Relaxed structures: P63mc GaN(11-20) on F-43m BeTe(110)

3 cells of GaN(11-20) on 4 of BeTe(110), with [1-100] along [001]; the film is strained by +2.7% and +2.4% in the plane and −1.3% along its normal. The learned potential PET-MAD placed the film on the substrate, for up to three pairs of terminations. DFT then relaxed up to 6 Å on each side of the interface, with the rest of the substrate held and the rest of the film rigid, and the same atoms of each slab alone.

The interface (40 Be, 72 Ga, 72 N and 40 Te atoms), relaxed in r2SCAN+rVV10:
224
Lattice="0 5.6448 0 -15.966 0 0 0 0 50.4" pbc="T T F"
Te -15.961 1.301 6.68
Te -11.969 1.301 6.68
Te -7.978 1.301 6.68
Te -3.986 1.301 6.68
Be -13.965 2.413 7.321
Be -9.974 2.413 7.321
Be -5.982 2.413 7.321
Be -1.99 2.413 7.321
Be -15.964 0.013 8.761
Be -11.972 0.013 8.761
Be -7.981 0.013 8.761
Be -3.989 0.013 8.761
Te -13.968 4.237 8.844
Te -9.976 4.237 8.844
Te -5.985 4.237 8.844
Te -1.993 4.237 8.844
Te -15.964 1.399 10.809
Te -11.973 1.399 10.809
Te -7.981 1.399 10.809
Te -3.989 1.399 10.809
Be -13.968 2.812 10.835
Be -9.977 2.812 10.835
Be -5.985 2.812 10.835
Be -1.994 2.812 10.835
Be -11.975 0 12.805
Be -7.983 0 12.805
Be -3.991 0 12.805
Be 0 0 12.805
Te -13.97 4.234 12.805
Te -9.979 4.234 12.805
Te -5.987 4.234 12.805
Te -1.996 4.234 12.805
Te -11.975 1.411 14.801
Te -7.983 1.411 14.801
Te -3.991 1.411 14.801
Te 0 1.411 14.801
Be -13.97 2.822 14.801
Be -9.979 2.822 14.801
Be -5.987 2.822 14.801
Be -1.996 2.822 14.801
Be -11.975 0 16.797
Be -7.983 0 16.797
Be -3.991 0 16.797
Be 0 0 16.797
Te -13.97 4.234 16.797
Te -9.979 4.234 16.797
Te -5.987 4.234 16.797
Te -1.996 4.234 16.797
Te -11.975 1.411 18.792
Te -7.983 1.411 18.792
Te -3.991 1.411 18.792
Te 0 1.411 18.792
Be -13.97 2.822 18.792
Be -9.979 2.822 18.792
Be -5.987 2.822 18.792
Be -1.996 2.822 18.792
Te -10.001 4.236 20.707
Te -5.969 4.227 20.735
Be -7.979 5.603 20.725
Be -0.004 0.035 20.838
Te -1.989 4.232 20.823
Te -13.981 4.267 20.786
Be -11.992 5.643 20.783
Be -3.984 0.003 20.856
Be -10.002 2.727 22.579
Be -5.958 2.71 22.606
Te -8 1.33 22.673
Te -12.041 1.413 22.814
Be -13.944 2.919 22.78
Be -1.989 2.85 22.848
Te -15.903 1.497 22.873
Te -3.98 1.349 22.952
Te -10.06 4.188 24.428
Te -6.103 4.014 24.557
Be -8.068 5.425 24.594
Te -1.706 4.249 24.807
Te -13.779 4.476 24.855
Be -11.45 0.326 25.016
Be -0.104 0.315 25.062
Be -5.249 0.459 25.105
Ga -7.859 0.905 26.447
N -5.718 0.984 26.515
N -0.508 1.038 26.497
N -11.323 1.082 26.453
N -14.047 3.041 26.475
Ga -10.318 2.789 26.639
Ga -0.101 2.927 26.551
Ga -2.475 1 26.737
Ga -13.191 1.285 26.717
Ga -5.129 2.782 26.727
N -3.257 2.668 26.785
N -8.5 2.623 26.859
Ga -10.474 0.046 28.049
Ga -5.185 0.027 28.11
Ga -15.866 0.08 28.116
N -13.881 0.147 28.093
Ga -7.839 3.777 28.147
Ga -13.175 3.944 28.11
N -11.225 3.853 28.053
N -5.85 3.839 28.176
Ga -2.563 3.763 28.168
N -0.559 3.877 28.159
N -8.528 5.605 28.151
N -3.181 5.596 28.174
N -11.185 1.029 29.634
N -13.845 2.92 29.645
Ga -7.876 1.003 29.657
N -5.863 1.012 29.674
Ga -2.55 0.998 29.73
N -0.544 1.043 29.68
Ga -13.15 1.064 29.714
Ga -15.839 2.898 29.701
Ga -10.487 2.895 29.673
Ga -5.192 2.866 29.73
N -3.199 2.839 29.77
N -8.53 2.854 29.771
N -13.847 0.072 31.239
Ga -10.497 0.073 31.24
N -11.193 3.857 31.241
N -3.204 0.036 31.279
Ga -15.84 0.074 31.258
N -8.524 0.051 31.27
Ga -5.209 0.059 31.255
Ga -7.856 3.844 31.275
Ga -2.529 3.837 31.282
Ga -13.165 3.856 31.259
N -5.865 3.852 31.276
N -0.53 3.861 31.263
Ga -13.175 1.02 32.827
N -11.184 1.032 32.827
Ga -7.854 1.02 32.827
N -5.862 1.032 32.827
Ga -2.531 1.02 32.827
N -0.54 1.032 32.827
Ga -15.836 2.89 32.827
N -13.845 2.878 32.827
Ga -10.514 2.89 32.827
N -8.523 2.878 32.827
Ga -5.192 2.89 32.827
N -3.201 2.878 32.827
Ga -15.836 0.068 34.398
N -13.845 0.055 34.398
Ga -10.514 0.068 34.398
N -8.523 0.055 34.398
Ga -5.192 0.068 34.398
N -3.201 0.055 34.398
Ga -13.175 3.842 34.398
Ga -7.854 3.842 34.398
Ga -2.531 3.842 34.398
N -11.184 3.855 34.398
N -5.862 3.855 34.398
N -0.54 3.855 34.398
Ga -13.175 1.02 35.969
N -11.184 1.032 35.969
Ga -7.854 1.02 35.969
N -5.862 1.032 35.969
Ga -2.531 1.02 35.969
N -0.54 1.032 35.969
Ga -15.836 2.89 35.969
N -13.845 2.878 35.969
Ga -10.514 2.89 35.969
N -8.523 2.878 35.969
Ga -5.192 2.89 35.969
N -3.201 2.878 35.969
Ga -15.836 0.068 37.54
N -13.845 0.055 37.54
Ga -10.514 0.068 37.54
N -8.523 0.055 37.54
Ga -5.192 0.068 37.54
N -3.201 0.055 37.54
Ga -13.175 3.842 37.54
Ga -7.854 3.842 37.54
Ga -2.531 3.842 37.54
N -11.184 3.855 37.54
N -5.862 3.855 37.54
N -0.54 3.855 37.54
Ga -13.175 1.02 39.111
N -11.184 1.032 39.111
Ga -7.854 1.02 39.111
N -5.862 1.032 39.111
Ga -2.531 1.02 39.111
N -0.54 1.032 39.111
Ga -15.836 2.89 39.111
N -13.845 2.878 39.111
Ga -10.514 2.89 39.111
N -8.523 2.878 39.111
Ga -5.192 2.89 39.111
N -3.201 2.878 39.111
Ga -15.831 0.062 40.654
N -13.839 0.067 40.682
Ga -10.509 0.062 40.654
N -8.517 0.067 40.682
Ga -5.187 0.062 40.654
N -3.195 0.067 40.682
Ga -13.17 3.849 40.654
N -11.179 3.843 40.681
Ga -7.848 3.849 40.654
N -5.857 3.843 40.681
Ga -2.526 3.849 40.654
N -0.535 3.843 40.681
Ga -13.176 1.044 42.297
N -11.191 1.034 42.264
Ga -7.854 1.044 42.297
N -5.869 1.034 42.264
Ga -2.532 1.044 42.297
N -0.547 1.034 42.264
Ga -15.837 2.868 42.299
N -13.853 2.876 42.264
Ga -10.515 2.868 42.299
N -8.531 2.876 42.264
Ga -5.193 2.868 42.299
N -3.209 2.876 42.264
Ga -13.045 4.048 43.565
Ga -7.723 4.048 43.565
Ga -2.401 4.048 43.565
Ga -15.706 5.506 43.567
Ga -10.384 5.506 43.567
Ga -5.062 5.506 43.567
N -13.889 0.042 43.776
N -8.567 0.042 43.776
N -3.245 0.042 43.776
N -11.227 3.865 43.781
N -5.905 3.865 43.781
N -0.583 3.865 43.781

The strained slab of P63mc GaN(11-20) alone (72 Ga and 72 N atoms), relaxed in r2SCAN+rVV10:
144
Lattice="0 5.6448 0 -15.966 0 0 0 0 30.24" pbc="T T F"
N -11.243 1.015 6.53
N -5.921 1.015 6.53
N -0.599 1.015 6.53
N -13.904 2.829 6.53
N -8.582 2.829 6.53
N -3.26 2.829 6.53
Ga -13.062 1.188 6.733
Ga -7.74 1.188 6.733
Ga -2.418 1.188 6.733
Ga -15.723 2.655 6.733
Ga -10.401 2.655 6.733
Ga -5.079 2.656 6.733
Ga -15.855 0.016 8.007
N -13.87 0.017 8.043
Ga -10.533 0.016 8.007
N -8.548 0.017 8.043
Ga -5.21 0.016 8.007
N -3.226 0.017 8.043
Ga -13.193 3.828 8.007
N -11.209 3.827 8.043
Ga -7.871 3.828 8.007
N -5.887 3.827 8.043
Ga -2.549 3.828 8.007
N -0.565 3.827 8.043
Ga -13.187 0.992 9.647
N -11.195 0.99 9.629
Ga -7.865 0.992 9.646
N -5.873 0.99 9.629
Ga -2.543 0.992 9.646
N -0.551 0.99 9.629
Ga -15.848 2.852 9.647
N -13.856 2.853 9.629
Ga -10.526 2.852 9.647
N -8.534 2.854 9.629
Ga -5.204 2.852 9.646
N -3.212 2.853 9.629
Ga -15.851 0.036 11.19
N -13.862 0.019 11.196
Ga -10.529 0.036 11.19
N -8.54 0.019 11.196
Ga -5.207 0.036 11.19
N -3.218 0.019 11.196
Ga -13.19 3.808 11.19
N -11.201 3.825 11.196
Ga -7.868 3.808 11.19
N -5.879 3.825 11.196
Ga -2.546 3.808 11.19
N -0.557 3.825 11.196
Ga -13.189 0.987 12.76
N -11.198 0.999 12.76
Ga -7.867 0.987 12.76
N -5.876 0.999 12.76
Ga -2.545 0.987 12.76
N -0.554 0.999 12.76
N -13.859 2.845 12.76
N -8.537 2.845 12.76
N -3.215 2.845 12.76
Ga -15.85 2.858 12.76
Ga -10.527 2.858 12.76
Ga -5.205 2.858 12.76
Ga -15.85 0.035 14.331
N -13.859 0.022 14.331
Ga -10.527 0.035 14.331
N -8.537 0.022 14.331
Ga -5.205 0.035 14.331
N -3.215 0.022 14.331
Ga -13.189 3.809 14.331
N -11.198 3.822 14.331
Ga -7.867 3.809 14.331
N -5.876 3.822 14.331
Ga -2.545 3.809 14.331
N -0.554 3.822 14.331
Ga -13.189 0.987 15.902
N -11.198 0.999 15.902
Ga -7.867 0.987 15.902
N -5.876 0.999 15.902
Ga -2.545 0.987 15.902
N -0.554 0.999 15.902
N -13.859 2.845 15.902
N -8.537 2.845 15.902
N -3.215 2.845 15.902
Ga -15.85 2.858 15.902
Ga -10.527 2.858 15.902
Ga -5.205 2.858 15.902
Ga -15.85 0.035 17.473
N -13.859 0.022 17.473
Ga -10.527 0.035 17.473
N -8.537 0.022 17.473
Ga -5.205 0.035 17.473
N -3.215 0.022 17.473
Ga -13.189 3.809 17.473
N -11.198 3.822 17.473
Ga -7.867 3.809 17.473
N -5.876 3.822 17.473
Ga -2.545 3.809 17.473
N -0.554 3.822 17.473
Ga -13.189 0.987 19.044
N -11.198 0.999 19.044
Ga -7.867 0.987 19.044
N -5.876 0.999 19.044
Ga -2.545 0.987 19.044
N -0.554 0.999 19.044
N -13.859 2.845 19.044
N -8.537 2.845 19.044
N -3.215 2.845 19.044
Ga -15.85 2.858 19.044
Ga -10.527 2.858 19.044
Ga -5.205 2.858 19.044
Ga -15.845 0.029 20.587
N -13.853 0.034 20.615
Ga -10.523 0.029 20.587
N -8.531 0.034 20.615
Ga -5.201 0.029 20.587
N -3.209 0.034 20.615
Ga -13.184 3.816 20.587
N -11.193 3.811 20.614
Ga -7.862 3.816 20.587
N -5.871 3.811 20.614
Ga -2.54 3.816 20.587
N -0.549 3.811 20.614
Ga -13.19 1.011 22.23
N -11.205 1.001 22.198
Ga -7.868 1.011 22.23
N -5.883 1.001 22.198
Ga -2.546 1.011 22.23
N -0.561 1.001 22.198
Ga -15.851 2.835 22.232
N -13.866 2.843 22.197
Ga -10.529 2.835 22.232
N -8.544 2.843 22.197
Ga -5.207 2.835 22.232
N -3.223 2.843 22.197
Ga -13.059 4.015 23.498
Ga -7.737 4.015 23.498
Ga -2.415 4.015 23.498
Ga -15.72 5.473 23.5
Ga -10.398 5.473 23.5
Ga -5.076 5.473 23.5
N -13.902 0.009 23.709
N -8.581 0.009 23.709
N -3.258 0.009 23.709
N -11.241 3.832 23.714
N -5.919 3.832 23.714
N -0.597 3.832 23.714
